Relaxed structures from a DFT study of interstitial Si at the Si core of the Frank partial of vacancy type in SiC (P63mc)

They can include metastable forms and reference structures, such as a clean host or a free molecule. Learned potentials proposed many of the starting structures, and made any amorphous part.

The defect in the dipole's cell (C360Si361, charge +1, net moment 1 μB), relaxed in r2SCAN:
721
Lattice="15.9459 -19.0004 0.0069 16.0182 19.0004 0.1043 0 0 12.3107" pbc="T T T"
C 15.934 -9.078 0.032
C 14.188 -6.493 0.045
Si 24.802 -8.039 0.068
C 19.475 -6.549 0.058
Si 15.971 -5.934 0.056
Si 21.228 -5.871 0.064
C 16.015 -4.064 0.081
C 21.241 -4.005 0.073
C 10.703 -3.711 0.059
Si 17.773 -3.442 0.08
Si 12.539 -3.338 0.086
Si 22.978 -3.324 0.084
C 17.841 -1.569 0.102
C 23.134 -1.431 0.105
Si 16.107 -0.936 0.119
Si 21.335 -0.918 0.081
C 28.128 -0.275 0.11
C 16.113 0.93 0.132
Si 19.533 1.549 0.082
C 8.991 2.869 0.114
C 24.707 3.088 0.143
Si 26.557 3.32 0.107
C 14.288 3.413 0.135
C 19.489 3.419 0.096
Si 10.733 3.752 0.14
Si 21.246 3.984 0.092
Si 16.026 4.059 0.115
C 10.691 5.612 0.106
Si 7.125 5.75 0.065
C 21.278 5.845 0.09
C 16.009 5.933 0.1
Si 23.076 6.328 0.102
Si 12.459 6.381 0.105
Si 17.77 6.572 0.092
C 7.132 7.66 0.064
C 12.471 8.261 0.091
C 17.77 8.464 0.083
Si 10.665 8.688 0.084
Si 15.994 9.08 0.085
C 10.668 10.574 0.07
C 12.679 -1.512 0.156
Si 10.972 -0.867 0.213
Si 14.378 1.553 0.169
C 11.038 0.921 0.271
Si 9.22 1.027 0.387
Si 24.515 1.26 0.399
Si 6.367 0.228 1.228
C 7.999 -3.323 1.412
Si 4.469 -2.308 1.434
C 4.509 -0.358 1.363
C 16.803 -16.754 1.5
C 18.629 -14.2 1.532
C 13.246 -14.041 1.532
Si 15.044 -13.489 1.534
C 9.735 -11.103 1.537
Si 13.29 -10.827 1.549
C 7.947 -8.39 1.514
Si 11.512 -8.152 1.547
C 6.166 -5.678 1.487
Si 7.971 -5.229 1.471
C 2.641 -2.905 1.468
Si 0.821 0.323 1.466
C 6.359 2.287 1.484
Si 2.683 2.879 1.487
Si 20.417 -13.517 1.553
C 15.047 -11.573 1.552
C 20.407 -11.587 1.576
Si 18.612 -10.998 1.565
C 18.598 -9.098 1.578
C 13.264 -8.936 1.56
C 23.927 -8.745 1.603
Si 16.827 -8.461 1.575
Si 22.119 -8.309 1.593
C 16.837 -6.571 1.592
C 22.116 -6.44 1.6
C 11.513 -6.271 1.558
Si 18.601 -5.941 1.598
Si 13.331 -5.836 1.585
Si 23.865 -5.719 1.606
C 18.633 -4.067 1.613
C 13.386 -3.987 1.62
C 23.843 -3.899 1.611
Si 15.165 -3.421 1.622
Si 20.381 -3.407 1.611
Si 9.815 -3.013 1.602
Si 25.492 -2.971 1.611
C 29.124 -2.934 1.615
C 20.472 -1.544 1.617
Si 24.226 -1.099 1.646
Si 18.711 -0.94 1.629
C 30.931 -0.308 1.606
C 18.698 0.925 1.63
Si 22.221 1.495 1.561
C 27.392 2.514 1.638
Si 29.212 3.026 1.627
Si 8.043 3.312 1.629
C 22.099 3.351 1.625
Si 18.636 4.055 1.636
C 8.036 5.225 1.615
C 23.937 5.648 1.645
C 13.372 5.846 1.646
C 18.64 5.93 1.631
Si 25.76 6.001 1.638
Si 9.782 6.103 1.639
Si 15.125 6.54 1.638
Si 20.414 6.509 1.626
C 9.803 7.99 1.625
Si 7.986 8.376 1.605
C 15.125 8.427 1.627
C 20.419 8.389 1.621
Si 23.998 8.723 1.628
Si 13.333 8.946 1.627
Si 18.657 9.077 1.621
C 13.322 10.849 1.615
C 18.645 10.975 1.612
Si 11.515 11.306 1.609
Si 22.204 11.412 1.611
Si 16.863 11.633 1.612
C 11.499 13.227 1.603
C 16.848 13.554 1.603
Si 13.227 14.091 1.607
Si 18.647 14.171 1.593
Si 14.994 16.754 1.597
C 15.253 -1.557 1.654
Si 13.531 -0.915 1.691
Si 27.265 0.513 1.662
C 13.556 0.928 1.717
Si 16.953 1.563 1.659
C 11.676 3.326 1.689
C 16.891 3.439 1.652
Si 23.879 3.806 1.655
Si 13.406 3.994 1.671
C 9.945 -1.179 1.783
C 25.385 0.403 1.774
Si 11.82 1.511 1.783
C 8.763 -0.07 2.039
C 7.288 -0.564 2.614
Si 7.185 -2.514 2.907
Si 3.589 0.305 2.936
Si 15.898 -16.097 3.046
C 8.83 -5.956 3.029
Si 5.318 -4.951 3.02
C 5.352 -3.006 2.982
C 1.751 -0.326 2.986
C 3.604 2.238 3.015
Si 5.418 2.91 3.033
C 14.067 -16.695 3.055
C 15.927 -14.174 3.068
Si 17.725 -13.556 3.074
Si 12.392 -13.302 3.072
C 17.723 -11.638 3.098
C 12.388 -11.391 3.085
Si 15.947 -10.972 3.095
Si 21.269 -10.886 3.122
Si 10.641 -10.573 3.077
C 15.934 -9.078 3.109
C 21.252 -8.997 3.127
C 10.6 -8.684 3.081
Si 14.175 -8.371 3.104
Si 19.471 -8.439 3.121
Si 24.804 -8.044 3.142
Si 8.847 -7.855 3.054
C 19.474 -6.55 3.135
C 14.188 -6.493 3.122
C 24.807 -6.176 3.14
Si 15.971 -5.934 3.132
Si 21.228 -5.874 3.137
Si 10.657 -5.576 3.097
Si 26.523 -5.259 3.148
C 21.241 -4.007 3.146
C 10.703 -3.711 3.138
Si 17.772 -3.442 3.15
Si 22.98 -3.332 3.143
Si 21.341 -0.916 3.148
C 21.302 0.918 3.133
C 5.393 4.875 3.084
Si 7.125 5.75 3.143
C 7.133 7.66 3.143
Si 19.542 11.585 3.148
C 14.153 13.497 3.147
C 19.533 13.504 3.134
Si 15.94 14.186 3.141
C 15.921 16.114 3.131
Si 17.748 16.749 3.111
C 16.014 -4.064 3.155
Si 12.539 -3.338 3.163
C 26.496 -3.323 3.152
Si 28.182 -2.33 3.156
C 17.839 -1.569 3.157
C 12.679 -1.512 3.234
C 23.138 -1.434 3.154
Si 16.106 -0.936 3.185
C 28.127 -0.277 3.182
Si 30.012 0.353 3.153
C 16.111 0.93 3.198
Si 24.583 1.229 3.21
Si 14.377 1.553 3.24
Si 19.543 1.551 3.161
C 8.991 2.87 3.192
C 24.706 3.078 3.192
Si 26.562 3.318 3.173
C 14.288 3.414 3.211
C 19.488 3.421 3.172
Si 10.733 3.751 3.218
Si 21.241 3.991 3.157
Si 16.026 4.06 3.191
C 26.608 5.239 3.175
C 10.692 5.612 3.185
C 16.01 5.933 3.178
C 21.276 5.851 3.162
Si 23.072 6.34 3.17
Si 12.46 6.38 3.183
Si 17.771 6.572 3.169
C 23.078 8.208 3.166
C 12.472 8.26 3.169
C 17.771 8.463 3.162
Si 10.666 8.687 3.163
Si 21.322 8.955 3.16
Si 15.995 9.08 3.163
C 10.67 10.572 3.151
C 21.306 10.844 3.151
C 15.978 10.983 3.154
Si 14.18 11.556 3.153
Si 10.972 -0.867 3.291
C 11.038 0.921 3.348
Si 9.22 1.027 3.465
Si 6.366 0.229 4.307
C 4.508 -0.358 4.441
Si 7.971 -5.229 4.549
C 7.999 -3.323 4.49
C 2.641 -2.904 4.546
Si 4.469 -2.307 4.512
Si 0.836 0.325 4.537
C 16.809 -16.751 4.576
C 18.631 -14.198 4.609
C 13.244 -14.044 4.609
Si 15.044 -13.489 4.611
Si 20.418 -13.516 4.631
C 15.047 -11.573 4.63
C 9.736 -11.105 4.614
Si 18.612 -10.998 4.642
Si 13.289 -10.828 4.627
C 13.264 -8.937 4.638
C 7.946 -8.394 4.594
Si 11.512 -8.153 4.626
C 11.514 -6.271 4.637
C 6.167 -5.679 4.565
C 6.359 2.287 4.562
Si 2.686 2.881 4.564
C 20.408 -11.585 4.654
C 18.597 -9.1 4.655
C 23.928 -8.739 4.684
Si 16.826 -8.461 4.652
Si 22.117 -8.311 4.669
C 16.834 -6.573 4.669
C 22.113 -6.444 4.676
Si 18.596 -5.946 4.673
Si 13.331 -5.836 4.663
Si 23.865 -5.734 4.672
C 18.622 -4.073 4.686
C 13.387 -3.986 4.698
C 23.845 -3.923 4.671
Si 15.167 -3.421 4.699
Si 20.363 -3.419 4.674
Si 9.815 -3.013 4.68
Si 25.481 -2.978 4.68
C 29.132 -2.933 4.69
C 15.26 -1.556 4.729
C 20.425 -1.558 4.656
Si 24.192 -1.131 4.686
Si 18.681 -0.938 4.688
C 30.961 -0.306 4.668
C 25.334 0.385 4.747
Si 27.256 0.522 4.718
C 18.672 0.927 4.695
Si 22.123 1.531 4.698
Si 16.938 1.565 4.728
C 27.387 2.505 4.707
Si 29.214 3.024 4.7
Si 8.043 3.312 4.707
C 16.888 3.441 4.729
C 22.077 3.381 4.698
Si 23.867 3.83 4.699
Si 13.406 3.995 4.748
Si 18.634 4.056 4.712
C 8.036 5.225 4.694
C 23.933 5.66 4.704
C 13.372 5.847 4.724
C 18.641 5.93 4.709
Si 25.76 5.999 4.714
Si 9.781 6.104 4.717
Si 15.125 6.541 4.715
Si 20.417 6.503 4.705
C 9.802 7.99 4.703
Si 7.987 8.379 4.684
C 15.124 8.428 4.704
C 20.421 8.386 4.701
Si 23.997 8.716 4.708
Si 13.331 8.948 4.705
Si 18.659 9.075 4.699
C 13.32 10.853 4.694
C 18.646 10.974 4.69
Si 11.512 11.311 4.692
Si 22.205 11.411 4.689
Si 16.864 11.632 4.69
C 11.494 13.242 4.691
C 16.849 13.555 4.681
Si 13.231 14.093 4.686
Si 18.648 14.171 4.671
Si 15.005 16.754 4.672
Si 13.535 -0.915 4.767
C 13.558 0.928 4.793
C 11.676 3.326 4.766
C 9.946 -1.179 4.861
Si 11.821 1.511 4.86
C 8.763 -0.069 5.117
C 7.288 -0.564 5.691
Si 24.25 1.356 5.847
Si 7.185 -2.514 5.985
Si 3.589 0.306 6.016
C 14.078 -16.688 6.13
Si 15.907 -16.091 6.122
C 15.93 -14.17 6.145
Si 12.389 -13.304 6.15
Si 8.847 -7.856 6.131
C 8.831 -5.957 6.106
Si 5.318 -4.951 6.098
C 5.352 -3.006 6.06
C 22.99 -1.543 6.111
C 1.748 -0.324 6.067
C 3.604 2.239 6.093
Si 5.418 2.91 6.111
Si 17.728 -13.553 6.152
C 17.724 -11.637 6.176
C 12.386 -11.393 6.163
Si 15.947 -10.971 6.172
Si 21.269 -10.882 6.201
Si 10.639 -10.579 6.157
C 15.934 -9.077 6.186
C 21.253 -8.991 6.207
C 10.6 -8.688 6.16
Si 14.175 -8.371 6.182
Si 19.467 -8.442 6.2
Si 24.798 -8.031 6.228
C 19.466 -6.558 6.213
C 14.187 -6.493 6.2
C 24.797 -6.148 6.23
Si 15.97 -5.935 6.21
Si 21.214 -5.886 6.212
Si 10.657 -5.576 6.175
Si 26.516 -5.246 6.236
C 16.015 -4.064 6.234
C 21.212 -4.031 6.217
C 10.704 -3.711 6.215
Si 17.773 -3.443 6.229
Si 22.937 -3.386 6.175
Si 12.541 -3.338 6.241
C 26.481 -3.258 6.239
Si 28.211 -2.316 6.228
C 17.845 -1.569 6.239
Si 21.238 -0.931 6.183
C 28.215 -0.268 6.202
Si 30.064 0.36 6.204
C 21.198 0.904 6.212
Si 19.481 1.551 6.239
C 24.694 3.095 6.214
Si 26.547 3.307 6.233
Si 21.239 3.984 6.244
C 5.394 4.875 6.162
Si 7.125 5.751 6.221
Si 17.77 6.572 6.247
C 7.132 7.661 6.221
C 23.081 8.189 6.249
C 12.469 8.263 6.247
C 17.77 8.463 6.239
Si 10.662 8.691 6.24
Si 21.325 8.949 6.24
Si 15.994 9.08 6.241
C 10.663 10.579 6.229
C 21.308 10.84 6.229
C 15.978 10.984 6.231
Si 14.181 11.557 6.231
Si 19.543 11.583 6.226
C 14.156 13.499 6.225
C 19.534 13.503 6.212
Si 15.942 14.188 6.22
C 15.923 16.117 6.211
Si 17.749 16.751 6.19
C 12.682 -1.512 6.311
Si 16.108 -0.935 6.265
C 16.108 0.931 6.277
Si 14.375 1.553 6.318
C 8.991 2.869 6.27
C 14.287 3.414 6.289
C 19.479 3.42 6.253
Si 10.733 3.752 6.295
Si 16.024 4.06 6.269
C 26.607 5.228 6.252
C 10.691 5.612 6.262
C 21.276 5.842 6.251
C 16.009 5.934 6.255
Si 23.078 6.312 6.257
Si 12.459 6.382 6.26
Si 10.974 -0.867 6.369
C 11.04 0.921 6.426
Si 9.221 1.027 6.543
Si 6.366 0.229 7.384
C 4.508 -0.357 7.519
C 23.747 0.728 7.479
C 6.167 -5.68 7.643
Si 7.971 -5.229 7.627
C 7.999 -3.323 7.567
C 2.641 -2.903 7.624
Si 4.469 -2.307 7.59
Si 0.83 0.327 7.623
C 6.36 2.288 7.64
Si 2.686 2.881 7.643
C 16.808 -16.75 7.656
C 18.631 -14.198 7.687
C 13.252 -14.032 7.686
Si 15.05 -13.483 7.689
Si 20.418 -13.515 7.708
C 15.049 -11.57 7.708
C 20.407 -11.585 7.731
C 9.73 -11.121 7.692
Si 18.612 -10.998 7.721
Si 13.289 -10.829 7.704
C 18.596 -9.1 7.734
C 13.265 -8.938 7.715
Si 16.825 -8.462 7.731
C 7.947 -8.397 7.67
Si 22.121 -8.297 7.749
Si 11.512 -8.154 7.703
C 16.833 -6.573 7.748
C 11.514 -6.271 7.714
Si 13.332 -5.836 7.741
Si 23.635 -1.122 7.736
Si 27.526 0.571 7.746
Si 18.648 14.171 7.749
C 23.926 -8.736 7.76
C 22.12 -6.416 7.756
Si 18.594 -5.946 7.753
Si 23.869 -5.678 7.763
C 18.623 -4.072 7.767
C 13.388 -3.986 7.776
C 23.837 -3.802 7.765
Si 15.168 -3.42 7.778
Si 20.366 -3.422 7.763
Si 9.816 -3.012 7.758
Si 25.495 -2.902 7.765
C 29.131 -2.924 7.77
C 15.262 -1.555 7.809
C 20.443 -1.557 7.766
Si 13.537 -0.914 7.846
Si 18.683 -0.941 7.782
C 30.942 -0.301 7.762
C 18.653 0.924 7.786
Si 22.048 1.466 7.751
Si 16.925 1.563 7.814
C 27.408 2.537 7.779
Si 29.235 3.049 7.778
Si 8.043 3.312 7.784
C 11.676 3.326 7.844
C 22.087 3.31 7.78
C 16.884 3.44 7.808
Si 23.881 3.725 7.804
Si 13.405 3.995 7.827
Si 18.628 4.058 7.793
C 8.036 5.225 7.771
C 23.936 5.591 7.798
C 13.371 5.848 7.802
C 18.639 5.931 7.787
Si 25.754 5.977 7.793
Si 9.781 6.104 7.794
Si 15.125 6.541 7.794
Si 20.414 6.505 7.784
C 9.8 7.992 7.781
Si 7.985 8.38 7.761
C 15.124 8.428 7.782
C 20.419 8.385 7.778
Si 23.997 8.712 7.785
Si 13.33 8.949 7.783
Si 18.658 9.075 7.777
C 13.32 10.853 7.771
C 18.646 10.974 7.767
Si 11.513 11.312 7.766
Si 22.205 11.409 7.767
Si 16.864 11.633 7.768
C 11.497 13.241 7.761
C 16.849 13.555 7.759
Si 13.233 14.096 7.764
Si 15.004 16.759 7.753
C 9.947 -1.179 7.938
C 13.559 0.928 7.872
Si 11.822 1.511 7.938
Si 25.388 0.187 8.146
C 8.764 -0.069 8.194
C 7.288 -0.564 8.769
C 5.353 -3.006 9.137
Si 7.185 -2.514 9.062
C 1.747 -0.324 9.147
Si 3.588 0.306 9.094
C 14.07 -16.687 9.213
Si 15.903 -16.092 9.203
C 15.929 -14.171 9.224
Si 17.727 -13.554 9.231
Si 12.389 -13.307 9.229
C 12.385 -11.395 9.24
Si 10.638 -10.581 9.231
C 10.6 -8.689 9.235
Si 8.847 -7.857 9.207
C 8.831 -5.957 9.183
Si 5.318 -4.951 9.175
C 3.604 2.239 9.172
Si 5.418 2.91 9.189
C 5.394 4.875 9.239
C 17.723 -11.637 9.254
Si 15.947 -10.971 9.251
Si 21.269 -10.881 9.277
C 15.934 -9.077 9.265
C 21.253 -8.989 9.281
Si 14.175 -8.371 9.259
Si 19.469 -8.439 9.277
Si 24.797 -8.029 9.298
C 19.469 -6.553 9.29
C 14.188 -6.493 9.278
C 24.796 -6.145 9.296
Si 15.971 -5.935 9.289
Si 21.219 -5.877 9.299
Si 10.657 -5.576 9.252
Si 26.515 -5.243 9.298
C 16.015 -4.064 9.313
C 21.22 -4.016 9.308
C 10.704 -3.711 9.293
Si 17.773 -3.444 9.312
Si 12.541 -3.338 9.319
Si 22.94 -3.343 9.349
C 26.476 -3.261 9.292
Si 28.199 -2.31 9.313
C 17.846 -1.569 9.329
Si 16.108 -0.935 9.348
Si 21.237 -0.935 9.348
Si 30.04 0.362 9.33
C 21.206 0.898 9.291
Si 19.484 1.552 9.321
C 8.991 2.869 9.347
Si 26.555 3.297 9.344
C 19.481 3.42 9.329
Si 21.243 3.98 9.319
Si 16.023 4.06 9.349
C 26.607 5.22 9.33
C 10.691 5.612 9.34
Si 7.125 5.751 9.298
C 21.278 5.838 9.319
C 16.009 5.934 9.334
Si 23.08 6.308 9.328
Si 12.458 6.382 9.338
Si 17.769 6.572 9.326
C 7.132 7.661 9.297
C 23.081 8.185 9.322
C 12.469 8.264 9.324
C 17.77 8.464 9.317
Si 10.661 8.692 9.318
Si 21.326 8.948 9.316
Si 15.994 9.081 9.319
C 10.662 10.581 9.303
C 21.308 10.839 9.306
C 15.978 10.984 9.309
Si 14.18 11.558 9.309
Si 19.544 11.583 9.304
C 14.155 13.501 9.302
C 19.534 13.503 9.29
Si 15.942 14.188 9.297
C 15.922 16.118 9.29
Si 17.748 16.751 9.269
C 12.683 -1.512 9.389
C 23.001 -1.48 9.402
Si 10.974 -0.868 9.447
C 28.162 -0.26 9.359
C 16.106 0.93 9.364
Si 14.374 1.553 9.401
C 24.705 3.048 9.385
C 14.287 3.414 9.368
Si 10.733 3.752 9.373
C 11.04 0.921 9.504
Si 9.221 1.027 9.62
Si 24.401 1.28 9.876
Si 6.366 0.229 10.462
C 7.999 -3.323 10.645
C 4.507 -0.358 10.597
C 16.806 -16.752 10.734
C 7.946 -8.396 10.746
C 6.167 -5.68 10.72
Si 7.971 -5.229 10.704
C 2.64 -2.904 10.702
Si 4.469 -2.307 10.668
Si 0.829 0.325 10.704
C 6.359 2.287 10.717
Si 2.685 2.88 10.721
C 18.631 -14.199 10.765
C 13.243 -14.044 10.765
Si 15.043 -13.49 10.767
Si 20.417 -13.516 10.786
C 15.046 -11.574 10.785
C 20.407 -11.585 10.808
C 9.735 -11.111 10.769
Si 18.612 -10.997 10.799
Si 13.289 -10.828 10.781
C 18.597 -9.098 10.812
C 13.264 -8.937 10.792
C 23.927 -8.737 10.835
Si 16.826 -8.461 10.809
Si 22.117 -8.306 10.827
Si 11.512 -8.154 10.779
C 16.834 -6.573 10.826
C 22.114 -6.437 10.834
C 11.514 -6.272 10.791
Si 18.596 -5.945 10.832
Si 13.331 -5.836 10.818
Si 23.862 -5.715 10.847
C 18.623 -4.072 10.849
Si 9.815 -3.012 10.835
Si 25.478 -2.955 10.846
C 29.126 -2.928 10.848
C 30.947 -0.306 10.849
Si 22.125 1.512 10.777
C 8.036 5.225 10.848
Si 7.986 8.38 10.838
C 13.319 10.853 10.848
C 18.646 10.973 10.845
Si 11.511 11.313 10.84
Si 22.205 11.41 10.843
Si 16.864 11.633 10.845
C 11.494 13.244 10.829
C 16.849 13.555 10.836
Si 13.229 14.096 10.84
Si 18.648 14.171 10.826
Si 14.999 16.756 10.833
C 13.387 -3.986 10.854
C 23.839 -3.897 10.854
Si 15.168 -3.421 10.857
Si 20.364 -3.417 10.855
C 15.261 -1.556 10.89
C 20.425 -1.558 10.882
Si 24.197 -1.092 10.908
Si 13.536 -0.915 10.925
Si 18.682 -0.94 10.878
Si 27.222 0.533 10.937
C 18.669 0.925 10.87
Si 16.936 1.564 10.896
C 27.384 2.508 10.878
Si 29.21 3.023 10.863
Si 8.043 3.312 10.862
C 11.676 3.326 10.922
C 16.888 3.441 10.886
C 22.087 3.359 10.857
Si 23.877 3.801 10.907
Si 13.405 3.995 10.905
Si 18.634 4.056 10.872
C 23.938 5.639 10.881
C 13.371 5.847 10.879
C 18.641 5.93 10.865
Si 25.762 5.992 10.872
Si 9.781 6.104 10.872
Si 15.124 6.541 10.872
Si 20.417 6.501 10.861
C 9.801 7.991 10.858
C 15.123 8.428 10.86
C 20.421 8.384 10.854
Si 23.997 8.714 10.861
Si 13.33 8.949 10.86
Si 18.659 9.075 10.854
C 9.946 -1.179 11.015
C 13.559 0.928 10.953
Si 11.821 1.51 11.017
C 25.295 0.429 11.211
C 8.763 -0.069 11.271
C 7.288 -0.564 11.846
Si 7.185 -2.514 12.14
C 5.353 -3.007 12.215
C 1.747 -0.326 12.225
Si 3.587 0.305 12.172
C 3.603 2.238 12.249
C 14.065 -16.695 12.29
Si 15.896 -16.097 12.28
C 15.926 -14.174 12.301
Si 17.725 -13.556 12.308
Si 12.392 -13.302 12.307
C 17.723 -11.638 12.331
C 12.388 -11.391 12.318
Si 15.947 -10.972 12.328
Si 10.641 -10.575 12.31
C 10.6 -8.685 12.313
Si 14.175 -8.371 12.337
Si 8.847 -7.855 12.284
C 8.831 -5.956 12.26
Si 10.657 -5.576 12.329
Si 5.318 -4.951 12.252
Si 5.417 2.91 12.267
C 5.393 4.874 12.317
Si 17.746 16.749 12.346
Si 21.269 -10.885 12.355
C 21.253 -8.996 12.36
Si 19.471 -8.438 12.355
C 24.803 -6.168 12.378
Si 26.521 -5.253 12.382
C 26.491 -3.314 12.378
Si 28.18 -2.326 12.391
Si 30.008 0.354 12.391
C 21.278 0.913 12.351
C 26.611 5.24 12.411
C 23.08 8.2 12.402
Si 21.324 8.953 12.393
C 21.307 10.842 12.384
C 15.978 10.984 12.386
Si 14.18 11.557 12.386
Si 19.543 11.584 12.381
C 14.153 13.498 12.379
C 19.533 13.504 12.367
Si 15.939 14.187 12.374
C 15.919 16.115 12.367
